Relaxed structures from a DFT study of an adlayer of OH on Si-terminated C54-TiSi2(111)

They can include metastable forms and reference structures, such as a clean host or a free molecule. Learned potentials proposed many of the starting structures, and made any amorphous part.

A slab (H21O21Si48Ti24), relaxed in rev-vdW-DF2 with the first 30 atoms held:
114
Lattice="11.8869 0 0 -3.2621 11.4608 0 0 0 22.5" pbc="T T F"
Si 0.07 2.651 6
Si 6.014 2.651 6
Si 2.945 6.471 6
Si 8.889 6.471 6
Si -0.123 10.292 6
Si 5.82 10.292 6
Si 3.042 1.896 6.934
Si 8.986 1.896 6.934
Si -0.026 5.716 6.934
Si 5.917 5.716 6.934
Si 2.849 9.536 6.934
Si 8.792 9.536 6.934
Ti 5.072 0.384 7.256
Ti 11.016 0.384 7.256
Ti 2.004 4.204 7.256
Ti 7.947 4.204 7.256
Ti -1.065 8.024 7.256
Ti 4.879 8.024 7.256
Ti -0.968 3.448 8.19
Ti 4.975 3.448 8.19
Ti 1.907 7.269 8.19
Ti 7.85 7.269 8.19
Ti -1.162 11.089 8.19
Ti 4.782 11.089 8.19
Si 1.062 1.936 8.512
Si 7.005 1.936 8.512
Si 3.937 5.757 8.512
Si 9.88 5.757 8.512
Si 0.868 9.577 8.512
Si 6.812 9.577 8.512
Si 3.987 1.188 9.401
Si 0.908 4.988 9.4
Si 6.928 5.035 9.448
Si -2.129 8.842 9.413
Si 3.826 8.848 9.426
Si 9.969 1.185 9.456
Si -0.209 7.267 9.607
Si 8.663 11.06 9.642
Si 8.876 3.426 9.713
Si 2.851 3.48 9.653
Si 5.791 7.276 9.704
Si 2.685 11.116 9.71
Si -0.194 10.299 10.641
Si -0.014 2.594 10.74
Si 6.003 2.771 10.665
Si 2.915 6.534 10.659
Si 8.814 6.471 10.797
Si 5.687 10.312 10.771
Ti 1.818 8.807 10.95
Ti 7.726 8.785 10.947
Ti 2.054 1.126 11.012
Ti -1.072 4.899 10.97
Ti 4.915 5.092 11.045
Ti 7.933 1.226 11.056
Si 0.803 6.51 11.738
Si 3.931 2.86 11.777
Ti 10.928 0.289 11.865
Ti -1.128 8.041 11.851
Ti 4.789 0.351 11.972
Ti 1.768 4.115 11.981
Ti 7.865 4.18 11.966
Ti 4.696 8.004 11.954
Si -2.229 10.246 11.979
Si 3.715 10.446 12.197
Si 6.852 6.598 12.28
Si 9.94 2.586 12.38
Si -1.494 5.544 13.348
Si 7.215 9.415 13.342
O 2.276 0.915 13.448
Si 6.94 1.889 13.352
Si 3.934 5.679 13.391
Si 0.616 1.387 13.521
O 0.951 3.051 13.659
O 6.771 3.544 13.667
O 3.61 7.331 13.71
O 1.122 10.517 13.672
O 5.313 1.433 13.796
H 2.864 1.597 13.843
O 2.408 5.053 13.804
O -1.741 7.203 13.751
O 5.719 8.745 13.782
Si 0.04 9.175 13.832
O 6.908 11.048 13.788
O 8.947 4.889 13.953
H 2.721 7.636 14.036
H 2.038 10.3 14.029
O 3.727 10.329 13.98
H 5.942 3.95 14.064
O 7.045 6.449 14.08
H 9.295 7.597 14.084
O 9.997 2.546 14.155
H 0.368 3.661 14.191
H 5.017 9.327 14.2
H 1.739 5.529 14.34
H 8.205 5.521 14.255
H 4.099 11.162 14.412
H 9.553 3.367 14.485
H 7.503 11.399 14.505
H 5.235 0.893 14.608
O -0.362 5.142 14.594
H 7.173 7.283 14.581
O 7.681 1.261 14.741
H 8.651 1.471 14.691
O 4.848 5.107 14.688
H 5.666 5.673 14.746
O 1.09 8.106 14.698
O 8.173 8.867 14.655
H 9.027 9.318 14.875
O 0.23 0.915 15.126
O -0.965 9.69 15.123
H -1.065 10.661 15.129
H -0.389 1.557 15.523
H -0.632 5.432 15.484
H 1.098 8.298 15.656

A slab (H21O21Si48Ti24), relaxed in rev-vdW-DF2 with the first 30 atoms held:
114
Lattice="11.8869 0 0 -3.2621 11.4608 0 0 0 22.5" pbc="T T F"
Si 0.07 2.651 6
Si 6.014 2.651 6
Si 2.945 6.471 6
Si 8.889 6.471 6
Si -0.123 10.292 6
Si 5.82 10.292 6
Si 3.042 1.896 6.934
Si 8.986 1.896 6.934
Si -0.026 5.716 6.934
Si 5.917 5.716 6.934
Si 2.849 9.536 6.934
Si 8.792 9.536 6.934
Ti 5.072 0.384 7.256
Ti 11.016 0.384 7.256
Ti 2.004 4.204 7.256
Ti 7.947 4.204 7.256
Ti -1.065 8.024 7.256
Ti 4.879 8.024 7.256
Ti -0.968 3.448 8.19
Ti 4.975 3.448 8.19
Ti 1.907 7.269 8.19
Ti 7.85 7.269 8.19
Ti -1.162 11.089 8.19
Ti 4.782 11.089 8.19
Si 1.062 1.936 8.512
Si 7.005 1.936 8.512
Si 3.937 5.757 8.512
Si 9.88 5.757 8.512
Si 0.868 9.577 8.512
Si 6.812 9.577 8.512
Si 3.981 1.173 9.404
Si 9.966 1.192 9.42
Si 0.92 5.036 9.399
Si 6.878 5.006 9.408
Si 3.787 8.842 9.429
Si -2.113 8.863 9.387
Si 2.831 3.465 9.597
Si 5.705 7.302 9.621
Si 8.881 3.47 9.728
Si -0.155 7.282 9.683
Si 2.712 11.119 9.718
Si 8.659 11.089 9.669
Si -0.188 10.325 10.641
Si 6.077 2.733 10.7
Si 2.813 6.474 10.75
Si 8.942 6.538 10.683
Si -0.031 2.632 10.792
Si 5.709 10.284 10.768
Ti 7.779 8.834 10.949
Ti 7.989 1.174 11.034
Ti -1.029 4.967 11.026
Ti 4.877 4.99 11.005
Ti 1.81 8.825 10.997
Ti 1.998 1.163 11.06
Si 3.943 2.724 11.683
Si 6.814 6.57 11.679
Ti 10.855 0.278 11.893
Ti 1.83 4.148 11.87
Ti -1.185 8.073 11.876
Ti 4.854 0.311 11.955
Ti 7.839 4.222 11.981
Ti 4.694 7.947 11.966
Si -2.146 10.357 12.007
Si 9.925 2.7 12.234
Si 0.848 6.58 12.196
Si 3.768 10.387 12.245
Si 7.141 1.736 13.344
Si 10.136 5.609 13.386
Si 7.251 9.277 13.386
Si 1.913 1.799 13.609
Si 4.811 5.445 13.605
O 0.973 10.516 13.58
O 6.821 3.385 13.715
O 3.922 6.929 13.672
O 5.628 1.111 13.781
O 1.717 3.538 13.826
O 8.55 5.148 13.812
O 1.429 6.386 13.835
H 2.918 6.75 13.757
O -1.849 7.266 13.75
O 5.76 8.614 13.84
O 7.045 10.979 13.775
O 10.338 2.446 13.932
Si -0.313 9.441 13.92
O 3.842 10.214 14.019
H 7.81 5.671 14.242
H 9.216 7.7 14.169
H 5.017 9.207 14.204
H 6.228 11.326 14.201
H 4.865 1.525 14.29
H 2.495 3.942 14.342
H 1.693 10.523 14.25
H 10.646 3.301 14.366
H 1.079 7.139 14.42
H -0.137 1.417 14.538
H 7.235 3.706 14.54
H 4.107 11.021 14.52
O 3.264 1.58 14.639
H 0.041 5.013 14.6
O 6.14 5.949 14.599
O 0.803 1.179 14.72
O 8.061 1.257 14.7
H 8.95 1.715 14.651
O -0.932 4.922 14.704
H 6.065 6.925 14.717
O 8.173 8.743 14.71
O 3.976 4.497 14.764
H -1.771 11.004 14.931
H 8.928 9.333 14.987
O 0.524 8.465 15.061
O -1.353 10.117 15.088
H 3 1.548 15.576
H 4.116 4.821 15.673
H 0.033 8.376 15.896

A slab (H21O21Si48Ti24), relaxed in rev-vdW-DF2 with the first 30 atoms held:
114
Lattice="11.8869 0 0 -3.2621 11.4608 0 0 0 22.5" pbc="T T F"
Si 0.07 2.651 6
Si 6.014 2.651 6
Si 2.945 6.471 6
Si 8.889 6.471 6
Si -0.123 10.292 6
Si 5.82 10.292 6
Si 3.042 1.896 6.934
Si 8.986 1.896 6.934
Si -0.026 5.716 6.934
Si 5.917 5.716 6.934
Si 2.849 9.536 6.934
Si 8.792 9.536 6.934
Ti 5.072 0.384 7.256
Ti 11.016 0.384 7.256
Ti 2.004 4.204 7.256
Ti 7.947 4.204 7.256
Ti -1.065 8.024 7.256
Ti 4.879 8.024 7.256
Ti -0.968 3.448 8.19
Ti 4.975 3.448 8.19
Ti 1.907 7.269 8.19
Ti 7.85 7.269 8.19
Ti -1.162 11.089 8.19
Ti 4.782 11.089 8.19
Si 1.062 1.936 8.512
Si 7.005 1.936 8.512
Si 3.937 5.757 8.512
Si 9.88 5.757 8.512
Si 0.868 9.577 8.512
Si 6.812 9.577 8.512
Si 3.971 1.162 9.395
Si 0.918 5.041 9.445
Si 6.937 5.051 9.39
Si -2.106 8.828 9.419
Si 3.798 8.817 9.432
Si 9.974 1.175 9.462
Si 2.828 3.481 9.601
Si 8.857 3.41 9.699
Si -0.131 7.27 9.725
Si 5.774 7.282 9.699
Si 8.664 11.048 9.656
Si 2.696 11.121 9.727
Si -0.055 2.6 10.742
Si 6.067 2.758 10.691
Si 2.795 6.435 10.699
Si 8.882 6.54 10.654
Si -0.194 10.282 10.67
Si 5.673 10.265 10.792
Ti 4.93 5.029 10.859
Ti 7.722 8.797 10.948
Ti 2.025 1.111 11.011
Ti 7.932 1.135 11.038
Ti -1.115 4.891 10.967
Ti 1.799 8.771 11
Si 3.932 2.81 11.652
Ti 10.93 0.32 11.883
Ti 1.834 4.246 11.885
Ti 7.899 4.291 11.906
Ti -1.126 8.038 11.948
Ti 4.817 0.342 11.986
Si 6.893 6.551 12.013
Ti 4.696 7.855 12.036
Si -2.254 10.245 11.993
Si 3.646 10.321 12.224
Si 9.82 2.597 12.359
O 0.018 5.594 12.566
Si 1.286 6.859 12.669
Si 3.851 5.298 13.156
O 2.245 1.075 13.327
Si 7.083 1.849 13.315
Si 7.132 9.406 13.378
Si 0.595 1.586 13.519
H -0.374 5.332 13.473
O 0.98 3.291 13.622
O 9.739 7.26 13.608
O 5.434 1.479 13.736
H 2.889 1.732 13.672
O 7.067 3.507 13.711
Si 8.962 5.734 13.841
O 3.936 6.906 13.795
O 5.672 8.695 13.837
O 0.908 10.692 13.786
O 6.89 11.067 13.806
H 6.195 3.901 14.038
H 9.144 7.965 14.044
O 3.592 10.218 14.023
H 5.992 11.415 14.006
O 10.005 2.519 14.115
Si -0.425 9.629 14.067
H 1.762 10.31 14.13
H 3.061 7.105 14.253
H 4.941 9.223 14.264
O 4.717 4.527 14.446
O 1.498 6.739 14.352
H 10.158 3.424 14.504
H 1.131 3.624 14.525
H 3.949 11.021 14.484
H 5.261 1.095 14.618
O 10.382 5.022 14.636
O 7.83 1.156 14.693
O 8.114 8.924 14.688
H 8.684 1.667 14.806
H 1.006 7.458 14.87
H 8.827 9.559 14.987
H 4.962 5.176 15.135
H -1.843 11.253 15.148
O 0.484 1.242 15.184
O 8.059 5.997 15.237
O -1.51 10.319 15.177
H 7.707 6.904 15.327
O 0.273 8.68 15.324
H 11.44 1.116 15.441
H -1.352 5.455 15.499
H -0.129 8.901 16.182

A slab (H22O22Si48Ti24), relaxed in rev-vdW-DF2 with the first 30 atoms held:
116
Lattice="11.8869 0 0 -3.2621 11.4608 0 0 0 22.5" pbc="T T F"
Si 0.07 2.651 6
Si 6.014 2.651 6
Si 2.945 6.471 6
Si 8.889 6.471 6
Si -0.123 10.292 6
Si 5.82 10.292 6
Si 3.042 1.896 6.934
Si 8.986 1.896 6.934
Si -0.026 5.716 6.934
Si 5.917 5.716 6.934
Si 2.849 9.536 6.934
Si 8.792 9.536 6.934
Ti 5.072 0.384 7.256
Ti 11.016 0.384 7.256
Ti 2.004 4.204 7.256
Ti 7.947 4.204 7.256
Ti -1.065 8.024 7.256
Ti 4.879 8.024 7.256
Ti -0.968 3.448 8.19
Ti 4.975 3.448 8.19
Ti 1.907 7.269 8.19
Ti 7.85 7.269 8.19
Ti -1.162 11.089 8.19
Ti 4.782 11.089 8.19
Si 1.062 1.936 8.512
Si 7.005 1.936 8.512
Si 3.937 5.757 8.512
Si 9.88 5.757 8.512
Si 0.868 9.577 8.512
Si 6.812 9.577 8.512
Si 4.008 1.214 9.396
Si 9.922 1.2 9.401
Si 0.918 4.996 9.375
Si -2.175 8.833 9.449
Si 3.818 8.843 9.394
Si 6.891 5.023 9.456
Si -0.222 7.316 9.623
Si 2.691 11.097 9.622
Si 8.82 3.423 9.705
Si 5.816 7.285 9.726
Si 8.646 11.107 9.67
Si 2.901 3.489 9.755
Si 5.903 2.714 10.576
Si 5.821 10.327 10.633
Si 0.088 2.698 10.674
Si 2.952 6.508 10.681
Si 8.729 6.506 10.689
Si -0.15 10.323 10.767
Ti -1.107 4.979 10.921
Ti 1.799 8.745 10.924
Ti 7.881 1.116 11.001
Ti 2.063 1.178 10.954
Ti 4.867 4.978 11.077
Ti 7.785 8.813 11.19
Si 0.82 6.459 11.712
Si 3.73 10.191 11.809
Ti 5.059 0.396 11.852
Ti 10.898 0.436 11.871
Ti 4.776 8.035 11.905
Si 9.92 2.698 11.979
Ti 7.8 4.114 12.044
Ti -1.168 7.939 11.964
Ti 1.797 4.112 12.078
Si -2.118 10.473 12.13
Si 4.002 2.672 12.245
Si 6.758 6.425 12.347
O 6.97 1.18 13.094
Si 9.705 5.624 13.14
Si 3.959 5.706 13.341
Si 1.301 9.248 13.318
O 9.015 2.972 13.472
O 7.754 8.996 13.455
O 6.48 11.246 13.529
O 9.59 7.251 13.607
Si 6.134 9.545 13.563
Si 5.846 2.198 13.729
H 8.525 2.156 13.729
O 2.959 2.957 13.693
O 2.223 5.596 13.672
O 1.165 10.943 13.662
O 0.441 3.516 13.795
O 4.163 7.326 13.804
H 8.682 7.601 13.804
Si 0.016 1.852 13.882
O 6.672 3.656 13.896
O -0.175 8.621 13.851
H 8.457 9.57 13.895
O -1.994 10.346 13.891
H -0.29 4.149 14.093
O 6.939 6.434 14.078
H 3.418 7.852 14.239
H -0.872 9.296 14.154
H 6.123 4.38 14.294
H -1.874 11.257 14.341
H 9.958 0.263 14.379
H 3.392 3.49 14.404
H 2.156 1.767 14.48
H 1.93 5.174 14.504
H 1.194 11.418 14.521
O 10.311 4.986 14.612
H 6.498 7.163 14.562
H 3.953 11.378 14.629
O 2.24 8.798 14.742
O 1.349 1.261 14.779
H 9.812 4.162 14.809
O 4.472 4.912 14.797
O 5.316 1.687 15.222
O 10.756 1.652 15.151
O 5.935 9.253 15.203
H 1.654 8.332 15.368
H 3.168 10.255 15.361
O 3.786 11.009 15.532
H 4.579 5.502 15.565
H 5.189 9.763 15.592
H 5.957 1.116 15.709
H 11.194 1.515 16.011

A slab (H22O22Si48Ti24), relaxed in rev-vdW-DF2 with the first 30 atoms held:
116
Lattice="11.8869 0 0 -3.2621 11.4608 0 0 0 22.5" pbc="T T F"
Si 0.07 2.651 6
Si 6.014 2.651 6
Si 2.945 6.471 6
Si 8.889 6.471 6
Si -0.123 10.292 6
Si 5.82 10.292 6
Si 3.042 1.896 6.934
Si 8.986 1.896 6.934
Si -0.026 5.716 6.934
Si 5.917 5.716 6.934
Si 2.849 9.536 6.934
Si 8.792 9.536 6.934
Ti 5.072 0.384 7.256
Ti 11.016 0.384 7.256
Ti 2.004 4.204 7.256
Ti 7.947 4.204 7.256
Ti -1.065 8.024 7.256
Ti 4.879 8.024 7.256
Ti -0.968 3.448 8.19
Ti 4.975 3.448 8.19
Ti 1.907 7.269 8.19
Ti 7.85 7.269 8.19
Ti -1.162 11.089 8.19
Ti 4.782 11.089 8.19
Si 1.062 1.936 8.512
Si 7.005 1.936 8.512
Si 3.937 5.757 8.512
Si 9.88 5.757 8.512
Si 0.868 9.577 8.512
Si 6.812 9.577 8.512
Si 4.011 1.205 9.358
Si 0.968 5.031 9.419
Si 6.915 5.028 9.397
Si 3.784 8.815 9.45
Si -2.115 8.858 9.415
Si 9.905 1.19 9.456
Si 2.891 3.45 9.593
Si 8.596 11.11 9.614
Si 8.839 3.463 9.709
Si -0.164 7.278 9.712
Si 5.757 7.28 9.673
Si 2.712 11.121 9.704
Si -0.14 10.364 10.623
Si -0.026 2.648 10.703
Si 5.99 2.697 10.679
Si 2.788 6.454 10.728
Si 8.87 6.569 10.811
Si 5.649 10.276 10.818
Ti 2.025 1.196 10.901
Ti -1.039 4.987 10.937
Ti 4.905 4.995 10.874
Ti 7.73 8.829 10.945
Ti 1.757 8.749 11.053
Ti 7.957 1.176 11.203
Ti 1.877 4.107 11.841
Si -2.174 10.442 11.847
Ti 10.87 0.321 11.925
Ti 4.857 0.355 11.937
Si 3.936 2.735 11.883
Ti 7.776 4.125 12.016
Ti 4.662 7.858 11.951
Ti -1.024 8.159 11.98
Si 6.81 6.523 12.129
Si 9.995 2.827 12.161
Si 3.615 10.283 12.197
Si 0.803 6.368 12.315
Si 9.986 5.663 13.026
Si 3.786 5.319 13.104
Si 1.487 1.646 13.313
Si 7.114 9.241 13.297
O 4.574 2.046 13.428
O -1.505 9.883 13.355
O 8.139 1.327 13.551
Si 6.464 1.67 13.595
O 1.166 3.315 13.734
O 6.742 3.343 13.721
O 3.684 6.982 13.699
H 8.466 0.445 13.841
O -1.807 7.174 13.767
O 1.031 10.875 13.789
O 6.719 10.886 13.761
O 0.026 0.942 13.87
O 10.434 2.869 13.908
H 0.189 3.454 13.882
O 6.97 6.338 13.889
O 5.673 8.569 13.928
O 8.874 4.856 14.011
Si 0.635 9.199 14.002
O 3.921 10.261 13.951
H 3.814 1.746 14.09
H 5.97 3.898 14.053
O 0.891 6.338 14.055
H 4.974 9.337 14.118
H -2.143 9.607 14.065
H 11.264 1.669 14.185
H 9.311 7.616 14.22
H 8.1 5.449 14.315
H 9.733 3.345 14.41
H 1.234 5.477 14.365
H 6.443 6.993 14.389
H 4.316 7.109 14.436
H 3.175 9.692 14.371
H 7.407 11.246 14.367
H 2.373 7.858 14.512
H 1.573 11.291 14.518
O 4.56 4.731 14.554
O 8.229 8.915 14.604
O 2.512 1.349 14.676
H 2.649 0.387 14.808
O 2.073 8.749 14.816
H 4.029 4.055 15.011
O 6.023 1.058 15.125
O -0.339 9.228 15.393
H 6.731 0.498 15.488
H 7.887 8.983 15.514
H 0.12 8.75 16.104

A slab (H22O22Si48Ti24), relaxed in rev-vdW-DF2 with the first 30 atoms held:
116
Lattice="11.8869 0 0 -3.2621 11.4608 0 0 0 22.5" pbc="T T F"
Si 0.07 2.651 6
Si 6.014 2.651 6
Si 2.945 6.471 6
Si 8.889 6.471 6
Si -0.123 10.292 6
Si 5.82 10.292 6
Si 3.042 1.896 6.934
Si 8.986 1.896 6.934
Si -0.026 5.716 6.934
Si 5.917 5.716 6.934
Si 2.849 9.536 6.934
Si 8.792 9.536 6.934
Ti 5.072 0.384 7.256
Ti 11.016 0.384 7.256
Ti 2.004 4.204 7.256
Ti 7.947 4.204 7.256
Ti -1.065 8.024 7.256
Ti 4.879 8.024 7.256
Ti -0.968 3.448 8.19
Ti 4.975 3.448 8.19
Ti 1.907 7.269 8.19
Ti 7.85 7.269 8.19
Ti -1.162 11.089 8.19
Ti 4.782 11.089 8.19
Si 1.062 1.936 8.512
Si 7.005 1.936 8.512
Si 3.937 5.757 8.512
Si 9.88 5.757 8.512
Si 0.868 9.577 8.512
Si 6.812 9.577 8.512
Si 4.003 1.188 9.417
Si 9.937 1.226 9.409
Si 0.96 5.045 9.396
Si 6.901 4.992 9.44
Si -2.126 8.822 9.418
Si 3.797 8.834 9.453
Si 2.888 3.431 9.627
Si 8.585 11.084 9.577
Si 8.861 3.459 9.739
Si -0.152 7.274 9.733
Si 5.769 7.253 9.686
Si 2.71 11.097 9.692
Si 0.039 2.651 10.61
Si -0.202 10.321 10.626
Si 5.894 2.679 10.655
Si 2.791 6.519 10.663
Si 8.81 6.461 10.845
Si 5.695 10.318 10.778
Ti 7.714 8.751 10.924
Ti 7.992 1.239 11.037
Ti -0.994 4.988 10.998
Ti 4.851 5.018 10.952
Ti 2.064 1.154 11.064
Ti 1.773 8.801 11.148
Ti 10.902 0.451 11.832
Ti 1.836 4.161 11.806
Si -2.29 10.338 11.808
Ti 4.867 0.357 11.914
Ti 4.709 7.997 11.914
Ti -1.161 8.07 11.944
Ti 7.754 4.026 12.034
Si 3.943 2.778 12.083
Si 6.746 6.474 12.23
Si 3.713 10.467 12.187
Si 10.232 2.856 12.358
Si 0.885 6.403 12.436
O 7.824 1.909 13.03
Si 3.54 5.638 13.066
Si 10.018 5.649 13.082
Si 7.231 9.383 13.298
O -1.531 9.74 13.256
O 2.089 1.02 13.468
Si 0.545 1.693 13.559
Si 6.146 1.905 13.658
H 8.562 1.875 13.707
O 1.137 3.344 13.657
O 6.41 3.632 13.67
O 3.71 7.279 13.711
Si 1.094 9.317 13.75
O 7.073 11.063 13.689
O 5.696 8.836 13.812
O 0.859 11.002 13.849
H 2.8 1.649 13.854
O 4.009 2.554 13.879
O -1.837 7.173 13.864
O 4.143 10.724 13.867
H -0.103 11.277 13.863
O 8.772 4.934 13.974
O 6.806 6.402 14.025
H -2.162 9.566 14.008
H 5.102 9.674 14.034
O 9.982 2.719 14.131
H 5.783 4.251 14.094
H 0.695 4.041 14.186
O 0.886 6.144 14.194
H 8.015 5.558 14.288
H 4.511 7.303 14.285
H 3.863 3.404 14.398
H 3.427 10.295 14.428
H 9.486 3.501 14.482
H 6.635 7.247 14.486
H -1.141 7.555 14.486
H 8.655 8.119 14.522
H 7.561 11.404 14.482
O 3.968 4.97 14.632
O 8.201 8.984 14.644
H 0.645 6.928 14.732
H 2.882 8.398 14.655
O -0.023 8.625 14.949
O 2.364 9.205 14.899
O 0.112 1.272 15.142
O 6.31 1.61 15.29
H 11.188 1.777 15.361
H 3.488 5.362 15.383
H 5.902 0.779 15.579
H 0.352 8.776 15.837

A slab (H24O24Si48Ti24), relaxed in rev-vdW-DF2 with the first 30 atoms held:
120
Lattice="11.8869 0 0 -3.2621 11.4608 0 0 0 22.5" pbc="T T F"
Si 0.07 2.651 6
Si 6.014 2.651 6
Si 2.945 6.471 6
Si 8.889 6.471 6
Si -0.123 10.292 6
Si 5.82 10.292 6
Si 3.042 1.896 6.934
Si 8.986 1.896 6.934
Si -0.026 5.716 6.934
Si 5.917 5.716 6.934
Si 2.849 9.536 6.934
Si 8.792 9.536 6.934
Ti 5.072 0.384 7.256
Ti 11.016 0.384 7.256
Ti 2.004 4.204 7.256
Ti 7.947 4.204 7.256
Ti -1.065 8.024 7.256
Ti 4.879 8.024 7.256
Ti -0.968 3.448 8.19
Ti 4.975 3.448 8.19
Ti 1.907 7.269 8.19
Ti 7.85 7.269 8.19
Ti -1.162 11.089 8.19
Ti 4.782 11.089 8.19
Si 1.062 1.936 8.512
Si 7.005 1.936 8.512
Si 3.937 5.757 8.512
Si 9.88 5.757 8.512
Si 0.868 9.577 8.512
Si 6.812 9.577 8.512
Si 3.998 1.195 9.41
Si 9.946 1.191 9.424
Si 0.935 5.036 9.381
Si 6.86 5.021 9.448
Si -2.1 8.835 9.422
Si 3.829 8.843 9.385
Si 2.873 3.466 9.665
Si 8.824 3.461 9.671
Si -0.168 7.286 9.665
Si 5.783 7.297 9.689
Si 2.684 11.095 9.658
Si 8.659 11.101 9.689
Si 5.833 2.608 10.613
Si 2.927 6.473 10.623
Si 8.786 6.503 10.724
Si -0.018 2.674 10.751
Si -0.193 10.283 10.778
Si 5.737 10.36 10.757
Ti -1.068 5.002 10.929
Ti 2.004 1.143 10.989
Ti 7.954 1.253 11.017
Ti 1.879 8.808 10.972
Ti 7.802 8.887 10.984
Ti 4.966 4.971 11.195
Ti 4.89 0.381 11.926
Ti 10.867 0.359 11.941
Ti 7.712 4.125 11.89
Ti 1.812 4.27 11.87
Si 0.926 6.553 11.908
Ti 4.664 7.965 11.912
Ti -1.195 7.933 11.955
Si 3.747 2.706 12.142
Si 3.744 10.432 12.119
Si 9.876 2.776 12.163
Si 6.934 6.784 12.213
Si -2.147 10.386 12.219
O 5.883 4.354 12.875
Si 10.184 5.455 13.305
Si 1.417 1.747 13.421
Si 1.28 9.197 13.402
Si 7.04 9.318 13.35
O 3.867 6.935 13.552
O 5.78 1.299 13.691
O 1.157 3.421 13.734
O 9.741 7.086 13.673
O 5.515 8.697 13.746
O 0.928 10.881 13.69
O 6.707 10.982 13.704
O -0.112 1.117 13.759
H 5.858 4.749 13.774
O 8.688 4.761 13.789
O -0.225 8.558 13.817
Si 7.15 2.256 13.866
O 3.869 2.654 13.897
Si 2.732 5.685 13.866
O 6.962 6.497 13.947
O 3.892 10.456 13.875
H 4.965 1.912 13.998
O 10.03 2.668 13.951
H 4.863 9.465 14.021
O -1.946 10.26 13.986
H 11.13 1.826 14.129
H 7.999 5.444 14.129
H -0.885 9.313 14.098
H 0.348 3.837 14.165
H 4.513 7.12 14.271
H 4.282 11.302 14.294
H 9.621 3.413 14.444
H 3.907 3.535 14.416
H -1.64 7.418 14.443
H 1.516 11.256 14.381
H 7.335 11.28 14.4
H 7.334 7.256 14.476
H -1.609 11.088 14.464
O -0.731 5.08 14.642
H 8.983 1.291 14.68
H 0.065 5.666 14.822
O 7.799 8.889 14.801
H 8.721 9.235 14.787
O 2.03 1.115 14.886
O 8.029 1.17 14.851
O 2.03 8.86 14.891
H 2.912 9.286 14.912
H 2.968 1.361 14.972
O 3.746 4.871 15.016
O 1.634 6.274 15.016
O 6.673 3.337 15.082
H 1.742 7.258 15.167
H 7.014 3.061 15.948
H 3.332 4.856 15.896

A slab (H24O24Si48Ti24), relaxed in rev-vdW-DF2 with the first 30 atoms held:
120
Lattice="11.8869 0 0 -3.2621 11.4608 0 0 0 22.5" pbc="T T F"
Si 0.07 2.651 6
Si 6.014 2.651 6
Si 2.945 6.471 6
Si 8.889 6.471 6
Si -0.123 10.292 6
Si 5.82 10.292 6
Si 3.042 1.896 6.934
Si 8.986 1.896 6.934
Si -0.026 5.716 6.934
Si 5.917 5.716 6.934
Si 2.849 9.536 6.934
Si 8.792 9.536 6.934
Ti 5.072 0.384 7.256
Ti 11.016 0.384 7.256
Ti 2.004 4.204 7.256
Ti 7.947 4.204 7.256
Ti -1.065 8.024 7.256
Ti 4.879 8.024 7.256
Ti -0.968 3.448 8.19
Ti 4.975 3.448 8.19
Ti 1.907 7.269 8.19
Ti 7.85 7.269 8.19
Ti -1.162 11.089 8.19
Ti 4.782 11.089 8.19
Si 1.062 1.936 8.512
Si 7.005 1.936 8.512
Si 3.937 5.757 8.512
Si 9.88 5.757 8.512
Si 0.868 9.577 8.512
Si 6.812 9.577 8.512
Si 4.007 1.205 9.421
Si 9.949 1.194 9.429
Si 0.947 5.031 9.394
Si 6.86 5.02 9.437
Si 3.819 8.834 9.392
Si -2.109 8.859 9.419
Si 2.688 11.09 9.64
Si 2.901 3.458 9.687
Si 8.835 3.458 9.667
Si -0.169 7.288 9.658
Si 5.765 7.288 9.68
Si 8.63 11.12 9.734
Si 5.863 2.574 10.618
Si 2.924 6.463 10.632
Si -0.018 2.708 10.745
Si 8.786 6.52 10.685
Si 5.722 10.276 10.748
Si -0.227 10.299 10.768
Ti -1.052 5.089 10.947
Ti 1.997 1.165 11.007
Ti 8.004 1.162 11.001
Ti 1.835 8.793 10.962
Ti 7.797 8.867 11.002
Ti 4.962 4.923 11.186
Ti 7.709 4.199 11.842
Ti 4.928 0.388 11.87
Ti 1.857 4.262 11.876
Si 0.923 6.55 11.929
Ti 4.645 7.932 11.93
Ti -1.211 7.967 11.934
Ti 10.739 0.407 12.008
Si 6.871 6.747 12.134
Si 3.658 10.28 12.068
Si 9.991 3.056 12.189
Si -2.221 10.413 12.236
Si 3.789 2.671 12.26
O 5.871 4.266 12.891
O 8.595 0.991 13.098
Si 10.089 5.596 13.323
Si 1.343 1.724 13.383
Si 7.157 9.168 13.411
Si 1.24 9.265 13.401
Si 7.495 2.276 13.504
H 8.508 0.146 13.612
O 6.1 1.3 13.597
H 5.879 4.897 13.65
O 3.786 6.981 13.575
O 9.656 7.189 13.576
O 0.95 10.951 13.655
O -0.169 1.137 13.843
O 1.19 3.41 13.759
O 8.618 4.869 13.814
O -0.241 8.57 13.769
O 5.563 8.669 13.841
Si 2.733 5.653 13.879
O 6.748 6.401 13.915
O 3.883 10.449 13.855
O 6.916 10.766 13.902
H 5.328 1.835 14.033
O 4.084 2.581 14.014
O 10.134 2.853 13.968
O -2.044 10.261 14.027
H 11.017 1.9 14.109
H 7.925 5.543 14.131
H 3.384 11.266 14.14
H 0.417 3.851 14.193
H 8.976 7.62 14.204
H -0.936 9.185 14.17
H 5.01 9.44 14.174
H 0.214 11.335 14.185
H 4.344 7.237 14.339
H 7.634 11.248 14.386
H 4.079 3.483 14.479
H 10.413 3.637 14.505
H 6.564 7.118 14.549
H -1.714 11.07 14.501
O -0.834 5.174 14.667
O 2.165 1.118 14.764
H 3.018 1.642 14.793
H 0.001 5.704 14.85
O 7.98 8.586 14.823
O 1.967 8.851 14.88
H 2.856 9.255 14.932
O 3.778 4.884 15.033
O 1.607 6.222 15.023
H 8.678 9.255 15.016
O 7.541 2.646 15.121
H 1.676 7.213 15.143
H 8.171 3.368 15.293
H 3.366 4.87 15.916
